Relaxed point defects in Ta4AlC3 (P63/mmc)

Each is one defect in a periodic cell, named by the atoms that it adds and removes. Nearby atoms may have rearranged, and its site needn't be the most stable one. Unless it was free, the lattice is the bulk crystal's, which may come from another functional.

Hf in place of one Ta atom (Al14C42HfTa55), relaxed in r2SCAN:
112
Lattice="-7.813 -2.7065 0 6.2504 -5.413 0 0 0 24.1672" pbc="T T T"
Hf -1.563 -6.315 1.299
Ta 1.571 -6.317 1.338
Ta -6.249 -3.614 1.336
Ta -3.128 -3.6 1.338
Ta 0.004 -3.604 1.336
Ta 3.119 -3.607 1.336
Ta -1.569 -0.908 1.338
C 0.013 -7.226 2.621
C -4.688 -4.51 2.614
C -1.562 -4.496 2.621
C 1.563 -4.511 2.614
C 4.674 -4.518 2.621
C -3.125 -1.804 2.617
C -0.001 -1.804 2.614
Ta -3.128 -5.412 3.821
Ta 0.002 -5.411 3.821
Ta 3.109 -5.42 3.825
Ta -4.674 -2.717 3.825
Ta -1.561 -2.689 3.825
Ta 1.563 -2.707 3.812
Ta 0.001 -0.003 3.821
Al -1.563 -6.315 6.049
Al -6.251 -3.612 6.048
Al 0.003 -3.608 6.048
Al 3.123 -3.607 6.048
Al 1.558 -6.319 6.05
Al -3.12 -3.61 6.05
Al -1.564 -0.897 6.05
Ta -3.125 -5.413 8.282
Ta 0 -5.413 8.282
Ta 3.124 -5.413 8.282
Ta -4.688 -2.707 8.282
Ta -1.562 -2.706 8.282
Ta 1.563 -2.707 8.284
Ta 0 0 8.282
C 0 -7.217 9.478
C -4.687 -4.511 9.479
C -1.563 -4.511 9.478
C 1.562 -4.511 9.479
C 4.688 -4.511 9.478
C -3.125 -1.804 9.478
C 0 -1.804 9.479
Ta -1.563 -6.315 10.75
Ta 1.563 -6.315 10.751
Ta -6.25 -3.609 10.751
Ta -3.125 -3.609 10.751
Ta 0 -3.609 10.751
Ta 3.125 -3.609 10.751
Ta -1.563 -0.902 10.751
C -3.125 -5.413 12.085
C 0 -5.413 12.085
C 3.125 -5.413 12.085
C -4.688 -2.707 12.085
C -1.563 -2.706 12.085
C 1.563 -2.707 12.085
C 0 0 12.085
Ta 0 -7.217 13.419
Ta -4.688 -4.511 13.419
Ta -1.563 -4.511 13.419
Ta 1.563 -4.511 13.419
Ta 4.688 -4.511 13.419
Ta -3.125 -1.804 13.419
Ta 0 -1.804 13.419
C -1.563 -6.315 14.691
C 1.563 -6.315 14.691
C -6.25 -3.609 14.692
C -3.125 -3.609 14.691
C 0 -3.609 14.692
C 3.125 -3.609 14.692
C -1.563 -0.902 14.691
Ta -3.125 -5.413 15.887
Ta 0 -5.413 15.887
Ta 3.125 -5.413 15.887
Ta -4.688 -2.707 15.887
Ta -1.563 -2.706 15.887
Ta 1.563 -2.707 15.888
Ta 0 0 15.887
Al 0 -7.219 18.12
Al -4.687 -4.51 18.121
Al -1.561 -4.51 18.12
Al 1.563 -4.512 18.121
Al 4.686 -4.51 18.12
Al -3.125 -1.804 18.122
Al -0.001 -1.804 18.121
Ta -3.123 -5.411 20.353
Ta 0.001 -5.416 20.353
Ta 3.126 -5.412 20.356
Ta 6.248 -5.412 20.353
Ta -4.689 -2.706 20.356
Ta -1.562 -2.707 20.356
Ta 1.563 -2.707 20.354
C -6.256 -3.607 21.548
C 0.002 -3.614 21.548
C 3.129 -3.604 21.548
C -1.563 -6.315 21.552
C 1.564 -6.314 21.553
C -3.127 -3.608 21.553
C -1.563 -0.904 21.553
Ta 0.003 -7.219 22.826
Ta -4.691 -4.51 22.827
Ta -1.562 -4.508 22.826
Ta 1.565 -4.509 22.827
Ta 4.685 -4.512 22.826
Ta -3.125 -1.804 22.828
Ta 0.001 -1.807 22.827
C -3.151 -5.398 24.144
C 0.026 -5.398 24.144
C 0 -0.03 24.144
C 3.125 -5.413 24.164
C -4.688 -2.706 24.164
C -1.563 -2.707 24.164
C 1.563 -2.707 24.158

Hf in place of one Al atom (Al13C42HfTa56), relaxed in r2SCAN:
112
Lattice="-7.813 -2.7065 0 6.2504 -5.413 0 0 0 24.1672" pbc="T T T"
Ta -1.56 -6.314 1.293
Ta 1.573 -6.319 1.303
Ta -6.244 -3.61 1.3
Ta -3.123 -3.598 1.304
Ta 0.002 -3.603 1.3
Ta 3.123 -3.61 1.3
Ta -1.569 -0.906 1.304
C 0.008 -7.22 2.564
C -4.7 -4.496 2.572
C -1.56 -4.503 2.565
C 1.584 -4.504 2.572
C 4.684 -4.513 2.564
C -3.123 -1.803 2.599
C -0.003 -1.822 2.572
Ta -3.138 -5.406 3.731
Ta 0.015 -5.402 3.731
Ta 0.004 -0.015 3.731
Ta 3.14 -5.407 3.795
Ta -4.696 -2.697 3.795
Ta -1.562 -2.719 3.795
Ta 1.565 -2.705 3.788
Hf -1.56 -6.313 6.043
Al 1.514 -6.234 6.043
Al -3.168 -3.691 6.043
Al 0.024 -3.698 6.042
Al -6.337 -3.581 6.043
Al 3.196 -3.544 6.043
Al -1.466 -0.896 6.043
Ta 3.141 -5.407 8.29
Ta -4.696 -2.696 8.29
Ta -1.562 -2.719 8.29
Ta 1.565 -2.705 8.298
Ta -3.138 -5.406 8.354
Ta 0.015 -5.402 8.354
Ta 0.005 -0.015 8.354
C 0.008 -7.22 9.521
C -4.7 -4.496 9.513
C -1.56 -4.503 9.521
C 1.584 -4.504 9.513
C 4.684 -4.512 9.521
C -3.123 -1.803 9.486
C -0.002 -1.822 9.513
Ta -1.56 -6.314 10.793
Ta 1.573 -6.319 10.782
Ta -6.244 -3.61 10.785
Ta -3.123 -3.598 10.782
Ta 0.002 -3.603 10.785
Ta 3.123 -3.61 10.785
Ta -1.568 -0.906 10.782
C -3.123 -5.407 12.118
C 0.007 -5.414 12.118
C 3.13 -5.41 12.115
C -4.688 -2.704 12.115
C -1.56 -2.708 12.115
C 1.565 -2.705 12.118
C -0.002 -0.002 12.118
Ta 0.002 -7.216 13.445
Ta -4.685 -4.509 13.443
Ta -1.56 -4.51 13.445
Ta 1.565 -4.51 13.443
Ta 4.691 -4.509 13.445
Ta -3.123 -1.803 13.441
Ta 0.002 -1.803 13.443
C -1.56 -6.314 14.714
C 1.566 -6.314 14.714
C -6.248 -3.609 14.714
C -3.123 -3.607 14.714
C 0.003 -3.607 14.714
C 3.127 -3.607 14.714
C -1.561 -0.901 14.714
Ta -1.56 -8.118 15.909
Ta -3.122 -5.412 15.909
Ta 0.002 -5.412 15.909
Ta 3.128 -5.412 15.909
Ta -4.686 -2.705 15.909
Ta -1.56 -2.705 15.909
Ta 1.565 -2.705 15.91
Al 0.002 -7.216 18.126
Al -4.685 -4.509 18.126
Al -1.561 -4.51 18.126
Al 1.565 -4.51 18.126
Al 4.691 -4.51 18.126
Al -3.123 -1.803 18.126
Al 0.001 -1.803 18.126
Ta -1.561 -8.118 20.344
Ta -3.123 -5.412 20.344
Ta 0.002 -5.412 20.344
Ta 3.127 -5.412 20.343
Ta -4.686 -2.705 20.343
Ta -1.561 -2.706 20.343
Ta 1.565 -2.705 20.342
C -1.561 -6.314 21.538
C 1.565 -6.314 21.539
C -6.249 -3.609 21.538
C -3.123 -3.607 21.538
C 0.003 -3.607 21.538
C 3.126 -3.607 21.538
C -1.561 -0.901 21.539
Ta 0.001 -7.216 22.808
Ta -4.685 -4.509 22.809
Ta -1.56 -4.51 22.808
Ta 1.565 -4.511 22.809
Ta 4.69 -4.509 22.808
Ta -3.123 -1.803 22.811
Ta 0.001 -1.803 22.809
C -3.124 -5.407 24.134
C 0.006 -5.414 24.134
C 3.13 -5.41 24.137
C -4.688 -2.704 24.137
C -1.56 -2.708 24.137
C 1.565 -2.705 24.134
C -0.002 -0.002 24.134

Hf in place of one C atom (Al14C41HfTa56), relaxed in r2SCAN:
112
Lattice="-7.813 -2.7065 0 6.2504 -5.413 0 0 0 24.1672" pbc="T T T"
C -3.171 -5.458 0.009
C -0.048 -5.457 0.013
C 3.075 -5.461 0.015
C -4.731 -2.753 0.011
C -1.604 -2.753 0.013
C 1.522 -2.75 0.009
C -0.043 -0.047 0.018
Ta -1.611 -6.361 1.331
Ta 1.515 -6.361 1.337
Ta -6.299 -3.652 1.338
Ta -0.044 -3.653 1.33
Ta 3.08 -3.653 1.336
Ta -3.172 -3.649 1.334
Ta -1.61 -0.946 1.337
C -0.047 -7.26 2.607
C -4.733 -4.553 2.605
C -1.608 -4.553 2.603
C 1.515 -4.553 2.604
C 4.643 -4.553 2.605
C -3.17 -1.848 2.608
C -0.045 -1.849 2.605
Ta -3.171 -5.456 3.801
Ta -0.045 -5.455 3.801
Ta 3.079 -5.455 3.8
Ta -4.732 -2.749 3.8
Ta -1.608 -2.748 3.801
Ta 1.518 -2.749 3.8
Ta -0.045 -0.04 3.8
Al -1.611 -6.351 6.01
Al 1.518 -6.35 6.013
Al -6.3 -3.644 6.011
Al -3.175 -3.647 6.013
Al -0.046 -3.647 6.011
Al 3.08 -3.644 6.011
Al -1.61 -0.939 6.013
Ta -3.171 -5.448 8.217
Ta -0.051 -5.446 8.214
Ta 3.078 -5.443 8.213
Ta -4.735 -2.741 8.212
Ta -1.609 -2.736 8.211
Ta 1.516 -2.739 8.212
Ta -0.047 -0.026 8.215
C -0.044 -7.244 9.422
C -4.743 -4.54 9.42
C -1.616 -4.538 9.422
C 1.519 -4.538 9.419
C 4.639 -4.547 9.425
C -3.175 -1.835 9.427
C -0.05 -1.841 9.418
Ta -1.614 -6.345 10.711
Ta 1.505 -6.338 10.698
Ta -0.051 -3.652 10.706
Ta -6.315 -3.631 10.698
Ta -3.181 -3.646 10.702
Ta 3.086 -3.634 10.705
Ta -1.606 -0.931 10.703
C -3.18 -5.439 12.005
C -0.048 -5.438 11.996
C 3.089 -5.433 12.028
C -4.744 -2.733 12.017
C -1.61 -2.746 12.013
C 1.515 -2.733 12.015
C -0.052 -0.028 11.995
Ta -0.049 -7.238 13.299
Ta 1.488 -4.553 13.349
Ta -1.627 -4.533 13.312
Ta 4.663 -4.526 13.343
Ta -3.157 -1.834 13.331
Ta -0.052 -1.795 13.342
Ta -4.73 -4.552 13.352
C 1.505 -6.35 14.588
C -6.302 -3.632 14.607
C -3.176 -3.646 14.62
C -0.055 -3.625 14.585
C 3.061 -3.639 14.615
C -1.62 -0.916 14.62
Ta 3.037 -5.461 15.772
Ta 1.493 -2.754 15.839
Ta -4.729 -2.73 15.773
Ta -1.599 -2.723 15.804
Ta -0.033 -0.06 15.81
Hf -0.183 -5.489 15.857
Ta -3.244 -5.435 15.893
Al 0.617 -7.04 18.112
Al -1.872 -6.693 18.087
Al -5.004 -4.308 18.068
Ta 0.778 -4.182 18.117
Al -1.922 -4.149 18.097
Al 3.389 -4.138 18.107
Al -2.98 -1.652 18.079
Al -0.1 -1.64 18.056
Ta -3.182 -5.468 20.34
Ta -0.095 -5.487 20.36
Ta 3.053 -5.494 20.423
Ta -4.692 -2.762 20.415
Ta 1.533 -2.76 20.353
Ta -1.572 -2.732 20.383
Ta -0.017 -0.052 20.394
C -1.635 -6.371 21.598
C 1.493 -6.358 21.581
C -3.148 -3.665 21.573
C -0.037 -3.663 21.584
C 3.08 -3.657 21.576
C -6.286 -3.643 21.579
C -1.6 -0.93 21.566
Ta -4.734 -4.557 22.846
Ta -1.622 -4.555 22.835
Ta 1.513 -4.563 22.839
Ta 4.64 -4.568 22.839
Ta -0.051 -1.835 22.848
Ta -0.037 -7.255 22.853
Ta -3.154 -1.85 22.853
